Relaxed crystal structures

NiTcO3 (P-1), relaxed in r2SCAN+U:
{"group": "P-1", "cell": {"a": 4.916, "b": 5.104, "c": 5.502, "alpha": 90.63, "beta": 65.11, "gamma": 121.15}, "sites": [["Ni", "2i", 0.2988, 0.6524, 0.0485], ["Tc", "2i", 0.7148, 0.8563, 0.4675], ["O", "2i", 0.8066, 0.7466, 0.7657], ["O", "2i", 0.4983, 0.0594, 0.7383], ["O", "2i", 0.2, 0.4422, 0.7309]]}
